Relaxed structures from a DFT study of one NO molecule in organosilicate glass (SiCOH) with CH2 as a quarter of its bridges (modelled as Si32C16O48H32)

They can include metastable forms, forms that only their symmetry keeps from distorting, and reference structures, such as a clean host or a free molecule. Many lattices were held, and may come from another functional. Learned potentials proposed many of the starting structures, and made any amorphous part.

A cell of the film with one added NO (16 C, 32 H, 1 N, 49 O and 32 Si atoms, net moment 1 μB), relaxed in r2SCAN+rVV10:
130
Lattice="12.4767 0.0585 -0.1955 0.0595 11.8126 0.023 -0.1961 0.0232 11.8297" pbc="T T T"
Si 1.911 10.912 0.07
H 2.29 3.861 0.174
C 2.31 2.797 0.438
C 10.255 0.241 0.505
H 7.626 8.549 0.519
H 1.26 2.509 0.602
O 0.455 11.224 0.649
Si 6.681 6.284 0.691
H 9.376 11.521 0.725
H 10.08 1.286 0.794
H 8.865 7.365 0.924
H 7.395 3.932 0.957
H 2.427 5.893 1.025
O 5.147 6.76 1.112
C 7.835 7.678 1.157
O 2.926 10.723 1.315
O 5.315 11.796 1.275
Si 11.701 11.314 1.504
C 7.133 4.742 1.649
O 4.715 3.253 1.94
O 11.355 9.763 1.932
H 11.914 5.084 2.025
Si 3.193 2.69 2.064
C 2.481 6.257 2.058
H 1.916 7.199 2.082
Si 3.997 11.548 2.197
H 8.016 4.935 2.272
Si 4.248 6.642 2.478
O 3.278 1.151 2.611
Si 5.791 4.17 2.761
Si 7.816 8.26 2.914
C 12.161 0.484 2.971
H 0.75 0.667 3.047
H 11.627 1.443 2.97
C 12.308 4.986 3.046
O 2.339 3.57 3.129
N 8.259 11.828 3.055
O 6.597 9.303 3.187
Si 1.705 5.082 3.269
O 9.217 8.989 3.277
Si 10.828 9.095 3.316
H 12.086 3.956 3.369
O 4.949 5.445 3.356
O 4.296 8.014 3.351
O 11.507 7.642 3.524
O 4.377 10.673 3.485
O 7.285 0.377 3.653
Si 5.127 9.292 3.875
O 6.441 3.316 3.97
O 7.6 7.053 3.994
H 9.159 2.156 4.088
Si 11.427 6.15 4.2
O 9.832 5.77 4.36
O 11.243 10.066 4.531
O 2.129 5.662 4.731
Si 11.981 11.519 4.665
H 9.786 3.597 4.855
C 9.13 2.737 5.021
Si 8.509 6.334 5.139
Si 7.393 3.359 5.289
O 10.949 0.669 5.51
O 5.209 9.263 5.495
H 1.519 10.227 5.506
H 1.743 0.157 5.618
C 1.065 11.176 5.816
C 12.166 6.073 5.908
C 7.482 5.062 5.976
H 6.468 5.478 6.05
Si 1.49 5.558 6.227
Si 9.838 1.555 6.258
H 12.032 7.07 6.349
O 9.028 7.377 6.284
O 6.182 11.585 6.325
O 6.63 2.379 6.358
H 1.344 3.077 6.413
H 11.549 5.391 6.511
H 2.961 3.721 6.66
Si 5.994 10.019 6.686
O 8.587 0.627 6.753
C 1.901 3.873 6.925
O 7.46 9.364 6.861
Si 7.008 0.948 6.977
H 7.864 4.97 7.003
O 2.248 6.67 7.145
H 4.979 6.951 7.281
Si 8.42 8.243 7.517
O 10.571 2.225 7.564
O 11.617 10.506 7.592
Si 0.609 11.158 7.589
O 0.424 0.897 8.049
H 5.034 5.341 7.982
O 5.166 9.883 8.082
C 4.85 6.399 8.227
O 9.649 8.893 8.322
H 12.364 7.555 8.39
O 7.547 7.305 8.515
O 1.647 10.324 8.524
O 6.695 1.008 8.57
Si 11.842 1.966 8.554
Si 3.039 6.619 8.579
Si 1.696 3.716 8.757
Si 11.045 9.556 8.789
O 0.113 3.323 9.034
C 12.349 8.308 9.188
O 2.794 8.068 9.278
O 2.59 2.508 9.412
Si 6.186 6.97 9.388
Si 1.541 9.055 9.543
C 2.209 5.299 9.612
Si 5.698 9.868 9.621
O 7.234 10.451 9.627
O 8.992 0.593 9.739
Si 7.449 0.237 9.776
O 11.409 1.323 9.982
H 1.315 5.781 10.035
H 12.109 7.79 10.126
O 5.726 8.355 10.147
O 10.818 10.5 10.1
Si 10.359 0.201 10.524
H 2.86 5.06 10.462
H 7.581 5.375 10.585
O 4.865 10.831 10.629
H 5.904 4.894 10.652
C 6.565 5.771 10.73
O 2.075 0.355 10.919
Si 2.769 1.819 10.863
O 4.366 1.595 11.074
O 1.7 9.568 11.069
O 6.794 0.669 11.201
Si 5.242 0.318 11.508

A cell of the film with one added NO (16 C, 32 H, 1 N, 49 O and 32 Si atoms, net moment 1 μB), relaxed in r2SCAN+rVV10:
130
Lattice="12.0024 0.1335 0.069 0.1336 11.9619 -0.0575 0.0689 -0.0571 11.9627" pbc="T T T"
H 1.138 5.506 0.105
Si 3.2 9.632 0.082
H 7.18 0.17 0.153
H 4.366 7.582 0.4
C 4.734 8.623 0.354
O 10.418 10.011 0.444
O 5.251 2.77 0.623
C 8.248 11.793 0.557
H 8.766 0.714 0.702
N 1.926 1.605 0.925
O 6.351 5.018 1.459
Si 10.418 6.494 1.529
O 7.119 7.54 1.468
O 2.354 9.814 1.467
H 9.1 4.464 1.74
O 2.539 1.246 1.849
Si 5.94 8.657 1.755
Si 5.698 3.603 1.916
O 11.883 5.993 2.037
Si 10.454 9.581 1.998
O 10.234 7.991 2.127
O 6.644 10.085 2.069
C 9.077 5.451 2.217
Si 7.353 6.087 2.182
Si 7.904 11.114 2.233
O 11.889 10.015 2.585
O 6.801 2.74 2.708
Si 1.413 9.384 2.721
O 2.305 5.353 2.795
O 9.233 10.323 2.771
O 4.431 3.845 2.873
O 1.4 7.788 2.973
Si 0.971 6.228 3.119
O 5.16 8.169 3.111
H 9.292 5.3 3.285
O 7.428 0.276 3.401
O 6.859 6.258 3.742
H 4.223 11.773 3.686
Si 3.468 4.767 3.776
Si 7.169 1.786 3.964
O 1.942 10.136 4.039
H 9.173 3.122 4.056
Si 5.53 7.049 4.235
H 5.296 10.497 4.218
O 4.309 6.013 4.41
H 11.44 5.15 4.562
C 4.539 11.205 4.574
H 2.215 2.936 4.72
C 8.621 2.537 4.803
C 0.252 5.706 4.761
O 5.887 1.661 4.965
H 9.298 1.719 5.091
C 2.677 3.842 5.14
Si 3.054 10.292 5.191
H 11.786 6.693 5.341
O 5.837 7.764 5.657
O 3.441 8.807 5.737
Si 5.167 0.463 5.783
H 3.419 3.503 5.874
Si 1.351 4.824 5.983
H 9.643 5.634 6.019
H 7.909 5.894 6.171
Si 8.494 3.478 6.44
O 2.386 11.114 6.431
C 8.751 5.318 6.576
O 3.997 1.122 6.722
Si 4.687 8.324 6.658
O 6.389 11.749 6.749
O 1.995 5.978 6.92
H 11.07 0.281 7.009
O 0.504 3.81 6.955
H 6.105 3.616 7.141
O 9.789 2.876 7.249
H 9.512 11.862 7.28
Si 2.708 0.403 7.408
O 1.468 1.416 7.437
H 6.765 1.992 7.373
C 6.994 3.059 7.464
O 5.178 9.57 7.546
O 4.221 7.148 7.643
C 10.329 0.191 7.815
O 7.737 9.914 8.043
Si 6.312 10.653 7.955
Si 0.865 2.746 8.126
Si 2.73 6.747 8.117
H 11.336 6.25 8.242
Si 8.951 5.859 8.375
O 8.397 7.393 8.431
Si 10.095 1.906 8.515
O 1.874 8.061 8.498
O 10.199 9.36 8.539
H 1.204 10.573 8.459
O 3.213 11.843 8.835
H 10.936 4.69 8.901
Si 8.678 8.904 8.904
C 10.709 5.759 9.006
Si 10.848 10.815 8.969
O 11.559 2.461 9.056
O 1.994 3.356 9.1
Si 7.4 3.403 9.232
O 7.995 4.928 9.334
O 2.912 5.82 9.411
C 0.601 10.377 9.351
C 5.924 11.397 9.602
H 6.427 0.327 9.755
C 8.743 2.21 9.788
Si 1.19 8.699 9.84
H 8.313 1.243 10.069
O 6.04 3.292 10.142
H 0.899 11.124 10.097
Si 4.219 11.909 10.111
Si 2.34 4.521 10.184
O 10.012 11.345 10.285
H 6.303 10.694 10.353
O 12.067 7.802 10.45
Si 11.494 6.282 10.615
O 4.135 1.485 10.65
H 9.212 2.595 10.706
C 8.384 9.074 10.727
H 7.311 9.043 10.938
O 2.332 8.771 10.999
Si 4.786 2.896 11.073
O 3.599 3.992 11.071
C 0.846 4.982 11.142
H 8.795 8.172 11.203
O 3.648 11.01 11.349
H 5.356 8.598 11.367
H 0.351 4.054 11.467
Si 9.271 10.529 11.473
O 10.427 6.369 11.871

A cell of the film with one added NO (16 C, 32 H, 1 N, 49 O and 32 Si atoms, net moment 1 μB), relaxed in r2SCAN+rVV10:
130
Lattice="12.0024 0.1335 0.069 0.1336 11.9619 -0.0575 0.0689 -0.0571 11.9627" pbc="T T T"
H 7.175 0.159 0.15
H 1.133 5.498 0.105
Si 3.194 9.642 0.078
C 4.73 8.634 0.35
H 4.361 7.593 0.389
O 10.418 10.01 0.446
O 5.252 2.766 0.615
C 8.245 11.789 0.554
H 8.759 0.712 0.697
O 2.032 1.809 1.195
O 6.341 5.017 1.458
Si 10.415 6.494 1.524
O 7.112 7.538 1.458
O 2.345 9.822 1.462
H 9.095 4.465 1.716
Si 5.936 8.657 1.751
Si 5.694 3.599 1.909
N 2.671 1.342 2.049
O 11.88 5.994 2.033
Si 10.451 9.58 1.999
O 10.229 7.989 2.127
O 6.643 10.082 2.072
C 9.072 5.447 2.203
Si 7.349 6.086 2.174
Si 7.902 11.112 2.232
O 11.886 10.011 2.59
O 6.795 2.741 2.708
Si 1.411 9.383 2.719
O 2.301 5.349 2.79
O 9.231 10.323 2.771
O 4.416 3.83 2.858
O 1.403 7.786 2.967
Si 0.969 6.227 3.114
O 5.154 8.163 3.105
H 9.284 5.284 3.269
O 7.426 0.277 3.398
O 6.862 6.26 3.736
H 4.248 11.754 3.683
Si 3.464 4.76 3.77
Si 7.165 1.785 3.963
O 1.947 10.137 4.032
H 9.169 3.123 4.053
Si 5.529 7.045 4.228
H 5.31 10.48 4.241
O 4.314 6.001 4.399
H 11.435 5.154 4.559
C 4.55 11.193 4.58
H 2.212 2.93 4.716
C 8.618 2.538 4.8
C 0.251 5.707 4.758
O 5.885 1.658 4.965
H 9.296 1.72 5.087
C 2.674 3.837 5.135
Si 3.057 10.288 5.188
H 11.789 6.695 5.338
O 5.833 7.758 5.651
O 3.435 8.8 5.733
Si 5.167 0.46 5.785
H 3.416 3.5 5.87
Si 1.349 4.822 5.978
H 9.647 5.631 6.018
H 7.913 5.896 6.166
Si 8.492 3.478 6.437
O 2.385 11.111 6.425
C 8.753 5.318 6.574
O 3.994 1.12 6.719
Si 4.684 8.32 6.653
O 6.389 11.754 6.758
O 1.997 5.977 6.912
H 11.063 0.277 7.005
O 0.502 3.81 6.953
H 6.104 3.623 7.14
O 9.787 2.874 7.246
H 9.506 11.86 7.279
Si 2.704 0.4 7.403
O 1.465 1.414 7.43
H 6.759 1.997 7.372
C 6.992 3.063 7.462
O 5.177 9.569 7.535
O 4.222 7.145 7.641
C 10.324 0.189 7.812
O 7.734 9.912 8.043
Si 6.308 10.65 7.955
Si 0.862 2.743 8.121
Si 2.73 6.743 8.112
H 11.337 6.256 8.238
Si 8.953 5.859 8.373
O 8.395 7.391 8.429
H 1.197 10.563 8.441
Si 10.092 1.904 8.512
O 1.875 8.058 8.494
O 10.197 9.357 8.536
O 3.207 11.839 8.83
H 10.94 4.694 8.893
Si 8.676 8.901 8.902
C 10.711 5.762 9.001
Si 10.846 10.812 8.965
O 11.556 2.457 9.052
O 1.99 3.35 9.098
Si 7.399 3.406 9.231
O 8 4.928 9.335
C 0.6 10.373 9.339
O 2.907 5.814 9.404
C 5.914 11.375 9.608
H 6.431 0.292 9.783
C 8.74 2.208 9.784
Si 1.192 8.698 9.834
H 8.307 1.241 10.061
O 6.041 3.305 10.141
H 0.905 11.125 10.078
Si 4.213 11.91 10.106
Si 2.337 4.516 10.181
O 10.015 11.342 10.285
O 12.07 7.801 10.448
H 6.274 10.653 10.35
O 4.147 1.49 10.622
Si 11.495 6.282 10.611
H 9.208 2.589 10.704
C 8.388 9.069 10.727
H 7.317 9.031 10.943
O 2.333 8.776 10.993
Si 4.785 2.896 11.065
O 3.594 3.989 11.071
C 0.843 4.978 11.139
H 8.806 8.168 11.199
H 5.353 8.614 11.363
O 3.629 11.026 11.35
H 0.343 4.051 11.46
Si 9.272 10.526 11.473
O 10.426 6.373 11.866

A cell of the film with one added NO (16 C, 32 H, 1 N, 49 O and 32 Si atoms, net moment 1 μB), relaxed in r2SCAN+rVV10:
130
Lattice="12.0024 0.1335 0.069 0.1336 11.9619 -0.0575 0.0689 -0.0571 11.9627" pbc="T T T"
H 7.18 0.162 0.146
H 1.137 5.5 0.103
Si 3.21 9.637 0.08
C 4.746 8.627 0.348
H 4.377 7.587 0.393
O 10.417 9.995 0.431
C 8.252 11.792 0.549
O 5.257 2.779 0.618
H 8.766 0.715 0.687
O 6.358 5.022 1.468
Si 10.428 6.501 1.529
O 7.13 7.54 1.464
O 2.375 9.811 1.472
H 9.113 4.468 1.739
Si 5.951 8.657 1.752
Si 5.703 3.604 1.915
O 11.896 6.001 2.027
Si 10.465 9.584 1.988
O 10.241 7.994 2.142
O 6.658 10.083 2.07
C 9.089 5.454 2.216
Si 7.364 6.089 2.184
Si 7.914 11.117 2.229
O 11.903 10.02 2.562
O 6.805 2.737 2.703
Si 1.422 9.385 2.719
O 2.317 5.36 2.796
O 9.251 10.336 2.76
O 4.436 3.84 2.876
O 1.403 7.79 2.979
Si 0.979 6.229 3.117
O 5.17 8.169 3.107
H 9.305 5.304 3.284
O 7.438 0.277 3.399
O 6.877 6.269 3.745
H 4.214 11.787 3.688
Si 3.478 4.771 3.777
Si 7.175 1.786 3.961
O 1.941 10.141 4.038
H 9.171 3.133 4.05
Si 5.543 7.054 4.234
H 5.291 10.506 4.199
O 4.326 6.012 4.407
H 11.46 5.113 4.534
C 4.537 11.21 4.568
H 2.229 2.94 4.73
C 0.25 5.689 4.748
C 8.626 2.542 4.798
O 5.894 1.659 4.962
H 9.309 1.727 5.079
C 2.687 3.85 5.145
Si 3.055 10.293 5.188
H 11.755 6.663 5.32
O 8.818 8.647 5.365
N 9.98 8.64 5.442
O 5.842 7.769 5.657
O 3.444 8.808 5.729
Si 5.172 0.462 5.78
H 3.429 3.518 5.883
Si 1.351 4.828 5.979
H 9.655 5.63 6.017
H 7.921 5.898 6.163
Si 8.498 3.478 6.436
O 2.391 11.114 6.431
C 8.76 5.318 6.571
O 4.005 1.12 6.723
Si 4.687 8.325 6.654
O 6.395 11.743 6.743
O 1.985 5.994 6.909
H 11.07 0.276 7.001
O 0.508 3.815 6.955
H 6.109 3.616 7.137
O 9.793 2.874 7.244
H 9.511 11.862 7.269
Si 2.712 0.404 7.406
O 1.473 1.42 7.425
H 6.769 1.992 7.369
C 6.998 3.059 7.46
O 5.172 9.572 7.546
O 4.222 7.146 7.635
C 10.328 0.188 7.806
O 7.732 9.908 8.041
Si 6.309 10.652 7.952
Si 0.868 2.745 8.12
Si 2.728 6.752 8.107
H 11.335 6.27 8.239
Si 8.956 5.858 8.37
O 8.395 7.39 8.425
Si 10.097 1.903 8.509
O 1.884 8.072 8.495
O 10.192 9.356 8.526
H 1.203 10.575 8.453
O 3.21 11.847 8.836
H 10.949 4.702 8.888
Si 8.673 8.898 8.904
O 11.563 2.455 9.049
C 10.713 5.768 9.001
Si 10.846 10.81 8.959
O 1.995 3.351 9.099
Si 7.403 3.403 9.229
O 8.003 4.926 9.331
C 0.599 10.377 9.344
O 2.904 5.82 9.397
C 5.924 11.398 9.597
H 6.429 0.326 9.75
C 8.746 2.207 9.783
Si 1.198 8.705 9.837
H 8.315 1.24 10.063
O 6.045 3.299 10.14
H 0.89 11.128 10.088
Si 4.22 11.916 10.109
Si 2.341 4.522 10.177
H 6.301 10.694 10.348
O 10.01 11.337 10.276
O 12.076 7.805 10.446
O 4.144 1.493 10.636
Si 11.498 6.288 10.612
H 9.215 2.592 10.7
C 8.378 9.07 10.724
H 7.305 9.046 10.93
O 2.337 8.78 10.998
Si 4.789 2.901 11.069
O 3.601 3.998 11.064
C 0.846 4.982 11.136
H 8.783 8.167 11.204
O 3.651 11.018 11.349
H 5.369 8.602 11.362
H 0.345 4.054 11.455
Si 9.27 10.523 11.467
O 10.433 6.385 11.871

A cell of the film with one added NO (16 C, 32 H, 1 N, 49 O and 32 Si atoms, net moment 1 μB), relaxed in r2SCAN+rVV10:
130
Lattice="12.0024 0.1335 0.069 0.1336 11.9619 -0.0575 0.0689 -0.0571 11.9627" pbc="T T T"
H 7.189 0.169 0.143
H 1.13 5.468 0.12
Si 3.225 9.629 0.075
H 4.388 7.583 0.416
C 4.759 8.623 0.366
O 10.448 10.035 0.429
C 8.261 11.802 0.547
O 5.268 2.77 0.616
H 8.773 0.726 0.686
O 6.377 5.015 1.449
Si 10.423 6.504 1.529
O 7.136 7.54 1.488
O 2.375 9.809 1.458
H 9.127 4.466 1.795
Si 5.963 8.662 1.772
Si 5.715 3.604 1.907
O 11.891 6.013 2.035
Si 10.483 9.596 1.978
O 10.238 8.009 2.105
O 6.671 10.091 2.067
C 9.093 5.466 2.245
Si 7.364 6.082 2.193
Si 7.925 11.126 2.226
O 11.916 10.011 2.579
O 6.813 2.74 2.703
Si 1.441 9.381 2.716
O 2.305 5.342 2.782
O 9.271 10.353 2.754
O 4.448 3.852 2.864
O 1.427 7.787 2.977
Si 0.983 6.23 3.117
O 5.182 8.182 3.131
H 9.314 5.349 3.316
O 7.452 0.283 3.399
O 6.846 6.23 3.748
H 4.269 11.756 3.684
Si 3.472 4.764 3.764
Si 7.186 1.791 3.962
H 9.178 3.145 4.049
O 1.973 10.138 4.03
Si 5.53 7.041 4.24
H 5.335 10.485 4.241
O 4.293 6.021 4.398
H 11.454 5.151 4.559
C 4.573 11.195 4.581
H 2.217 2.932 4.712
C 8.637 2.549 4.796
C 0.265 5.708 4.759
N 8.189 8.981 4.884
O 5.906 1.662 4.963
H 9.324 1.736 5.073
C 2.686 3.836 5.128
Si 3.079 10.289 5.189
H 11.796 6.694 5.339
O 9.107 8.46 5.381
O 5.838 7.724 5.68
O 3.457 8.802 5.738
Si 5.192 0.464 5.787
H 3.429 3.496 5.861
Si 1.365 4.823 5.977
H 9.653 5.643 6.013
H 7.918 5.889 6.175
Si 8.51 3.48 6.437
O 2.407 11.113 6.425
C 8.768 5.319 6.576
O 4.017 1.12 6.72
Si 4.695 8.32 6.67
O 6.416 11.761 6.758
O 2.02 5.972 6.913
H 11.096 0.279 7.003
O 0.519 3.809 6.951
H 6.122 3.627 7.138
O 9.805 2.872 7.242
H 9.538 11.854 7.265
Si 2.727 0.401 7.404
O 1.487 1.415 7.431
H 6.774 2 7.37
C 7.009 3.066 7.461
O 5.205 9.575 7.532
O 4.219 7.168 7.676
C 10.352 0.187 7.805
O 7.76 9.915 8.044
Si 6.336 10.655 7.954
Si 0.88 2.743 8.12
Si 2.725 6.748 8.123
H 11.348 6.289 8.246
Si 8.97 5.862 8.374
O 8.409 7.394 8.43
Si 10.11 1.901 8.507
O 1.848 8.05 8.495
O 10.222 9.354 8.542
H 1.233 10.581 8.495
O 3.23 11.837 8.83
H 10.971 4.711 8.876
Si 8.699 8.902 8.905
O 11.574 2.456 9.049
C 10.729 5.774 9.001
Si 10.866 10.813 8.965
O 2.006 3.352 9.097
Si 7.416 3.406 9.23
O 8.018 4.928 9.334
O 2.901 5.822 9.418
C 0.613 10.375 9.373
C 5.941 11.383 9.605
H 6.454 0.303 9.776
C 8.756 2.206 9.779
Si 1.199 8.693 9.852
H 8.321 1.239 10.053
O 6.056 3.302 10.14
H 0.897 11.115 10.131
Si 4.237 11.907 10.106
Si 2.345 4.514 10.186
H 6.304 10.664 10.349
O 10.016 11.353 10.269
O 12.084 7.798 10.487
O 4.161 1.486 10.627
Si 11.504 6.276 10.623
H 9.225 2.584 10.7
C 8.409 9.072 10.73
H 7.338 9.032 10.946
O 2.367 8.764 10.986
Si 4.8 2.895 11.066
O 3.608 3.989 11.067
C 0.845 4.961 11.145
H 8.829 8.174 11.205
O 3.664 11.011 11.345
H 0.341 4.031 11.448
H 5.389 8.589 11.383
Si 9.287 10.538 11.465
O 10.426 6.355 11.872

A cell of the film with one added NO (16 C, 32 H, 1 N, 49 O and 32 Si atoms, net moment 1 μB), relaxed in r2SCAN+rVV10:
130
Lattice="12.0024 0.1335 0.069 0.1336 11.9619 -0.0575 0.0689 -0.0571 11.9627" pbc="T T T"
H 7.2 0.174 0.144
H 1.156 5.516 0.1
Si 3.218 9.644 0.084
H 4.381 7.591 0.4
C 4.751 8.631 0.352
O 10.445 10.021 0.433
C 8.269 11.8 0.549
O 5.271 2.779 0.624
H 8.786 0.721 0.692
O 6.374 5.024 1.463
Si 10.441 6.502 1.524
O 7.14 7.547 1.464
O 2.379 9.823 1.474
H 9.124 4.471 1.746
Si 5.961 8.664 1.752
Si 5.718 3.61 1.918
O 11.906 6.002 2.032
Si 10.479 9.59 1.985
O 10.256 8 2.118
O 6.666 10.092 2.063
C 9.1 5.461 2.217
Si 7.376 6.095 2.182
Si 7.925 11.121 2.226
O 11.909 10.023 2.582
O 6.82 2.744 2.709
Si 1.433 9.391 2.724
O 2.327 5.364 2.799
O 9.257 10.331 2.759
O 4.453 3.852 2.878
O 1.419 7.795 2.974
Si 0.991 6.235 3.119
O 5.183 8.179 3.11
H 9.317 5.318 3.285
O 7.451 0.281 3.397
O 6.884 6.269 3.742
H 4.236 11.785 3.69
Si 3.491 4.779 3.78
Si 7.19 1.789 3.963
O 1.958 10.143 4.043
H 9.194 3.126 4.059
Si 5.556 7.06 4.234
H 5.311 10.505 4.209
O 4.335 6.024 4.411
H 11.456 5.155 4.557
C 4.555 11.211 4.573
H 2.242 2.947 4.73
C 8.641 2.54 4.804
C 0.267 5.712 4.758
O 5.909 1.661 4.965
H 9.318 1.722 5.091
C 2.7 3.856 5.145
Si 3.072 10.295 5.193
H 11.801 6.701 5.334
O 9.297 8.482 5.369
N 10.235 9.148 5.557
O 5.863 7.776 5.656
O 3.463 8.81 5.735
Si 5.188 0.465 5.785
H 3.441 3.524 5.884
Si 1.366 4.834 5.982
H 9.663 5.632 6.016
H 7.932 5.899 6.164
Si 8.511 3.48 6.44
O 2.408 11.117 6.434
C 8.77 5.319 6.573
O 4.021 1.123 6.726
Si 4.708 8.328 6.656
O 6.41 11.747 6.748
O 2.002 5.991 6.921
H 11.079 0.281 6.996
O 0.521 3.815 6.952
H 6.122 3.615 7.142
O 9.808 2.882 7.249
H 9.523 11.867 7.272
Si 2.729 0.407 7.41
O 1.491 1.422 7.432
H 6.784 1.992 7.377
C 7.012 3.06 7.466
O 4.243 7.145 7.633
O 5.194 9.571 7.551
C 10.341 0.194 7.805
O 7.754 9.915 8.045
Si 6.329 10.654 7.957
Si 0.884 2.75 8.121
Si 2.751 6.753 8.114
H 11.352 6.264 8.235
Si 8.97 5.861 8.371
O 8.414 7.395 8.427
H 1.213 10.567 8.434
Si 10.113 1.908 8.511
O 1.908 8.073 8.5
O 10.213 9.357 8.533
O 3.229 11.847 8.838
H 10.961 4.7 8.889
Si 8.692 8.903 8.907
C 10.729 5.767 8.998
Si 10.863 10.816 8.956
O 11.579 2.46 9.052
O 2.01 3.362 9.097
Si 7.419 3.407 9.234
O 8.017 4.931 9.333
C 0.617 10.381 9.333
O 2.933 5.825 9.406
C 5.942 11.395 9.604
H 6.449 0.321 9.762
C 8.763 2.213 9.786
Si 1.212 8.709 9.836
H 8.332 1.246 10.067
O 6.062 3.304 10.147
H 0.92 11.137 10.067
Si 4.238 11.916 10.112
Si 2.36 4.527 10.179
O 10.028 11.346 10.272
O 12.088 7.809 10.441
H 6.315 10.686 10.352
O 4.163 1.494 10.637
Si 11.515 6.29 10.608
H 9.233 2.596 10.704
C 8.405 9.074 10.73
H 7.333 9.042 10.944
O 2.343 8.787 11.004
Si 4.805 2.902 11.074
O 3.615 3.997 11.069
C 0.866 4.99 11.136
H 8.819 8.174 11.206
H 5.372 8.604 11.364
O 3.664 11.022 11.353
H 0.367 4.064 11.462
Si 9.292 10.534 11.467
O 10.449 6.377 11.866

A cell of the film with one added NO (16 C, 32 H, 1 N, 49 O and 32 Si atoms, net moment 1 μB), relaxed in r2SCAN+rVV10:
130
Lattice="12.0024 0.1335 0.069 0.1336 11.9619 -0.0575 0.0689 -0.0571 11.9627" pbc="T T T"
H 1.144 5.492 0.103
Si 3.219 9.632 0.082
H 7.191 0.172 0.153
H 4.386 7.582 0.395
C 4.755 8.623 0.35
O 10.436 10.016 0.427
O 5.263 2.777 0.621
C 8.261 11.797 0.555
H 8.779 0.718 0.697
O 6.376 5.013 1.466
Si 10.438 6.496 1.522
O 7.139 7.537 1.467
O 2.382 9.805 1.474
H 9.126 4.463 1.758
Si 5.961 8.655 1.753
Si 5.714 3.601 1.917
O 11.905 5.998 2.025
Si 10.479 9.584 1.978
O 10.254 7.996 2.113
O 6.667 10.082 2.068
C 9.101 5.456 2.224
Si 7.375 6.086 2.186
Si 7.923 11.115 2.231
O 11.911 10.019 2.566
O 6.81 2.726 2.704
Si 1.431 9.382 2.722
O 2.325 5.36 2.798
O 9.26 10.327 2.757
O 4.45 3.847 2.878
O 1.408 7.789 2.985
Si 0.986 6.226 3.118
O 5.18 8.17 3.11
H 9.32 5.32 3.292
O 7.451 0.27 3.407
O 6.88 6.261 3.745
H 4.23 11.783 3.692
Si 3.488 4.773 3.78
Si 7.185 1.781 3.965
H 9.174 3.138 4.048
O 1.953 10.14 4.039
Si 5.551 7.053 4.236
H 5.303 10.501 4.207
O 4.33 6.017 4.413
H 11.466 5.109 4.536
C 4.549 11.206 4.574
H 2.243 2.938 4.733
C 0.257 5.684 4.748
C 8.635 2.544 4.797
O 5.905 1.654 4.968
H 9.324 1.732 5.076
C 2.699 3.85 5.147
Si 3.065 10.291 5.191
H 11.766 6.66 5.319
O 10.729 9.114 5.412
N 9.582 9.317 5.488
O 5.856 7.771 5.657
O 3.456 8.805 5.731
Si 5.182 0.458 5.786
H 3.442 3.521 5.885
Si 1.36 4.825 5.98
H 9.66 5.635 6.018
H 7.925 5.897 6.167
Si 8.507 3.479 6.436
O 2.4 11.109 6.434
C 8.766 5.319 6.574
O 4.014 1.116 6.727
Si 4.699 8.323 6.656
O 6.404 11.74 6.751
O 1.988 5.992 6.912
H 11.082 0.271 7
O 0.517 3.808 6.953
H 6.119 3.618 7.139
O 9.802 2.873 7.244
H 9.523 11.857 7.268
Si 2.721 0.399 7.41
O 1.482 1.414 7.43
H 6.777 1.993 7.368
C 7.007 3.06 7.461
O 4.229 7.142 7.633
O 5.184 9.567 7.552
C 10.34 0.185 7.805
Si 6.319 10.649 7.96
Si 0.878 2.742 8.12
Si 2.735 6.752 8.108
O 7.742 9.908 8.059
H 11.345 6.267 8.235
Si 8.965 5.857 8.374
O 8.405 7.389 8.435
Si 10.107 1.9 8.508
O 1.891 8.071 8.496
O 10.203 9.352 8.543
H 1.212 10.58 8.467
O 3.219 11.841 8.839
H 10.959 4.698 8.881
Si 8.683 8.897 8.915
C 10.725 5.764 8.997
Si 10.854 10.811 8.964
O 11.572 2.454 9.05
O 2.007 3.35 9.096
Si 7.413 3.4 9.231
O 8.013 4.923 9.334
O 2.912 5.82 9.399
C 0.605 10.376 9.355
C 5.931 11.397 9.604
H 6.434 0.328 9.752
C 8.755 2.204 9.781
Si 1.205 8.701 9.84
H 8.323 1.237 10.059
O 6.056 3.292 10.142
H 0.895 11.122 10.105
Si 4.228 11.912 10.114
Si 2.352 4.52 10.176
O 10.01 11.346 10.273
H 6.312 10.697 10.357
O 12.087 7.798 10.45
O 4.149 1.49 10.64
Si 11.509 6.279 10.609
H 9.225 2.585 10.7
C 8.391 9.07 10.737
H 7.317 9.044 10.944
O 2.347 8.775 10.999
Si 4.797 2.897 11.071
O 3.612 3.997 11.062
C 0.856 4.974 11.135
H 8.799 8.172 11.22
H 5.377 8.598 11.363
O 3.658 11.014 11.354
H 0.356 4.045 11.452
Si 9.279 10.532 11.468
O 10.44 6.366 11.865
